Relaxed structures: I4/mmm Ba2ZrS4(001) on R-3 ZnTiO3(10-14)

3 cells of Ba2ZrS4(001) on 2 of ZnTiO3(10-14), with [010] along [1-210]; the film is strained by +2.2% and +0.2% in the plane and −0.4% along its normal. The learned potential PET-MAD placed the film on the substrate, for up to three pairs of terminations. DFT then relaxed up to 6 Å on each side of the interface, with the rest of the substrate held and the rest of the film rigid, and the same atoms of each slab alone.

The interface (18 Ba, 84 O, 36 S, 28 Ti, 28 Zn and 9 Zr atoms), relaxed in r2SCAN+rVV10:
203
Lattice="5.0694 0 0 0 14.8988 0 0 0 56" pbc="T T F"
O 3.491 0.071 7.441
O 3.491 7.52 7.441
O 0.749 1.161 8.127
O 4.36 4.83 8.128
O 0.749 8.61 8.127
O 4.36 12.279 8.128
Ti 4.823 6.61 8.395
Ti 4.823 14.059 8.395
Zn 4.944 2.859 8.596
Zn 4.944 10.309 8.596
Ti 2.383 0.662 8.739
Ti 2.383 8.112 8.739
O 1.576 6.26 8.945
O 1.576 13.709 8.945
Zn 2.591 4.574 8.984
Zn 2.591 12.024 8.984
O 3.098 2.454 9.134
O 3.098 9.903 9.134
O 3.993 7.142 9.933
O 3.993 14.591 9.933
O 0.966 3.591 10.099
O 0.966 11.04 10.099
O 1.784 0.894 10.803
O 1.784 8.344 10.803
O 3.354 4.522 10.912
O 3.354 11.971 10.912
Ti 2.495 2.582 11.104
Ti 2.495 10.032 11.104
Zn 2.507 6.346 11.222
Zn 2.507 13.795 11.222
Zn 5.03 0.449 11.487
Zn 5.03 7.898 11.487
Ti 5.05 4.131 11.601
Ti 5.05 11.58 11.601
O 4.189 2.239 11.822
O 4.189 9.688 11.822
O 0.696 5.835 11.896
O 0.696 13.285 11.896
O 1.531 3.185 12.613
O 1.531 10.634 12.613
O 3.517 6.996 12.812
O 3.517 14.445 12.812
O 4.369 4.363 13.529
O 4.369 11.812 13.529
O 0.852 0.5 13.563
O 0.852 7.949 13.563
Ti 0 6.076 13.84
Ti 0 13.525 13.84
Zn 0 2.292 13.914
Zn 0 9.742 13.914
Zn 2.535 3.907 14.229
Zn 2.535 11.356 14.229
Ti 2.535 0.123 14.304
Ti 2.535 7.573 14.304
O 3.235 1.836 14.615
O 1.682 5.699 14.581
O 3.235 9.286 14.615
O 1.682 13.149 14.581
O 4.087 6.652 15.331
O 4.087 14.102 15.331
O 0.982 2.996 15.528
O 0.982 10.446 15.528
O 1.834 0.363 16.244
O 1.834 7.812 16.244
O 3.387 3.949 16.278
O 3.387 11.399 16.278
Ti 2.535 2.076 16.555
Zn 2.535 5.742 16.63
Ti 2.535 9.525 16.555
Zn 2.535 13.191 16.63
Zn 0 7.356 16.945
Zn 0 14.806 16.945
Ti 0 3.573 17.019
Ti 0 11.022 17.019
O 4.217 1.7 17.296
O 0.7 5.286 17.33
O 4.217 9.149 17.296
O 0.7 12.736 17.33
O 1.552 2.653 18.046
O 1.552 10.102 18.046
O 3.517 6.446 18.243
O 3.517 13.896 18.243
O 4.369 3.813 18.96
O 0.852 7.399 18.993
O 4.369 11.262 18.96
O 0.852 14.848 18.993
Zn 0 1.742 19.345
Ti 0 5.526 19.27
Zn 0 9.192 19.345
Ti 0 12.975 19.27
Zn 2.535 3.357 19.66
Ti 2.535 7.023 19.735
Zn 2.535 10.806 19.66
Ti 2.535 14.472 19.735
O 3.235 1.286 20.045
O 1.682 5.149 20.012
O 3.235 8.736 20.045
O 1.682 12.599 20.012
O 4.081 13.531 20.743
O 4.074 6.093 20.756
O 1.018 2.476 20.915
O 0.986 9.872 21.047
O 1.84 14.715 21.64
O 3.425 3.438 21.719
O 1.841 7.257 21.733
O 3.388 10.821 21.775
Ti 2.567 1.521 21.923
Ti 2.513 8.962 22.081
Zn 2.529 12.626 22.059
Zn 2.627 5.232 22.17
Zn 0.001 6.724 22.343
Zn 0.014 14.248 22.312
Ti 0.04 3.068 22.407
Ti 5.05 10.466 22.526
O 4.269 1.163 22.579
O 0.789 4.761 22.745
O 4.241 8.546 22.744
O 0.697 12.171 22.749
O 1.587 2.074 23.393
O 1.587 9.507 23.634
O 3.525 13.437 23.58
O 3.683 5.87 23.773
O 4.549 3.156 24.382
O 0.898 14.366 24.376
Zn 0.02 1.164 24.533
O 4.386 10.723 24.484
Zn 0.114 8.456 24.59
O 1.139 6.727 24.724
Ti 0.047 12.506 24.681
Ti 0.277 4.943 24.76
Zn 2.699 2.694 24.906
Ti 2.653 14.053 25.096
O 3.314 0.858 25.28
Ti 2.879 6.345 25.448
Zn 2.65 10.5 25.439
O 1.654 12.241 25.444
O 1.784 4.234 25.497
O 3.663 7.96 25.677
O 4.036 13.114 26.036
O 4.297 5.249 26.209
S 2.106 10.222 27.699
S 1.797 0.591 27.778
S 1.999 6.113 27.887
Ba 4.933 3.402 27.981
Ba 4.58 8.098 28.18
Ba 4.807 13.147 28.352
S 2.216 3.215 30.166
Zr 2.14 0.727 30.292
S 4.696 10.614 30.327
S 2.225 13.093 30.339
S 4.651 0.748 30.407
S 4.673 5.642 30.367
Zr 2.138 5.698 30.367
Zr 2.155 10.596 30.372
S 2.179 8.166 30.569
Ba 4.66 3.192 32.557
Ba 4.66 8.158 32.557
Ba 4.66 13.125 32.557
S 2.125 0.709 32.912
S 2.125 5.676 32.912
S 2.125 10.642 32.912
S 4.66 3.192 35.624
S 4.66 8.159 35.624
S 4.66 13.125 35.624
Ba 2.125 0.709 35.978
Ba 2.125 5.675 35.978
Ba 2.125 10.641 35.978
S 4.66 0.709 38.192
S 2.125 3.192 38.192
Zr 4.66 3.192 38.191
S 4.66 5.675 38.192
S 2.125 8.158 38.192
Zr 4.66 8.159 38.191
S 4.66 10.642 38.192
S 2.125 13.124 38.192
Zr 4.66 13.125 38.191
Ba 2.125 0.709 40.406
Ba 2.125 5.675 40.406
Ba 2.125 10.641 40.406
S 4.66 3.192 40.76
S 4.66 8.159 40.76
S 4.66 13.125 40.76
S 2.125 0.709 43.472
S 2.125 5.676 43.472
S 2.125 10.642 43.472
Ba 4.66 3.192 43.827
Ba 4.66 8.158 43.827
Ba 4.66 13.124 43.827
S 4.662 0.708 46.045
S 2.13 3.191 46.034
S 4.662 5.674 46.045
S 2.13 8.157 46.034
S 4.662 10.64 46.045
S 2.13 13.123 46.034
Zr 2.131 0.708 46.075
Zr 2.131 5.674 46.075
Zr 2.131 10.641 46.075
Ba 4.668 3.192 48.151
Ba 4.668 8.158 48.151
Ba 4.668 13.125 48.151
S 2.118 0.703 48.6
S 2.118 5.669 48.6
S 2.118 10.635 48.6

The strained slab of I4/mmm Ba2ZrS4(001) alone (18 Ba, 36 S and 9 Zr atoms), relaxed in r2SCAN+rVV10:
63
Lattice="5.0694 0 0 0 14.8988 0 0 0 34.56" pbc="T T F"
S 2.149 0.67 6.873
S 2.149 5.636 6.873
S 2.149 10.602 6.873
Ba 4.689 3.157 7.322
Ba 4.689 8.123 7.322
Ba 4.689 13.089 7.322
Zr 2.152 0.673 9.399
S 4.687 0.673 9.428
S 2.157 3.156 9.437
Zr 2.152 5.639 9.399
S 4.687 5.64 9.428
S 2.157 8.122 9.437
Zr 2.152 10.605 9.399
S 4.687 10.606 9.428
S 2.157 13.088 9.437
Ba 4.686 3.158 11.645
Ba 4.686 8.124 11.645
Ba 4.686 13.091 11.645
S 2.152 0.675 11.999
S 2.152 5.642 11.999
S 2.152 10.608 11.999
S 4.687 3.158 14.711
S 4.687 8.125 14.711
S 4.687 13.091 14.711
Ba 2.152 0.675 15.066
Ba 2.152 5.641 15.066
Ba 2.152 10.607 15.066
S 4.686 0.675 17.279
S 2.152 3.158 17.28
Zr 4.687 3.158 17.279
S 4.686 5.641 17.279
S 2.152 8.124 17.28
Zr 4.687 8.125 17.279
S 4.686 10.608 17.279
S 2.152 13.09 17.28
Zr 4.687 13.091 17.279
Ba 2.152 0.675 19.493
Ba 2.152 5.641 19.493
Ba 2.152 10.607 19.493
S 4.686 3.158 19.847
S 4.686 8.125 19.847
S 4.686 13.091 19.847
S 2.152 0.675 22.559
S 2.152 5.641 22.559
S 2.152 10.608 22.559
Ba 4.686 3.158 22.914
Ba 4.686 8.124 22.914
Ba 4.686 13.09 22.914
S 4.689 0.674 25.132
S 2.157 3.156 25.122
S 4.689 5.64 25.132
S 2.157 8.123 25.122
S 4.689 10.606 25.132
S 2.157 13.089 25.122
Zr 2.158 0.674 25.163
Zr 2.158 5.641 25.163
Zr 2.158 10.607 25.163
Ba 4.695 3.158 27.238
Ba 4.695 8.124 27.238
Ba 4.695 13.091 27.238
S 2.144 0.668 27.687
S 2.144 5.635 27.687
S 2.144 10.601 27.687
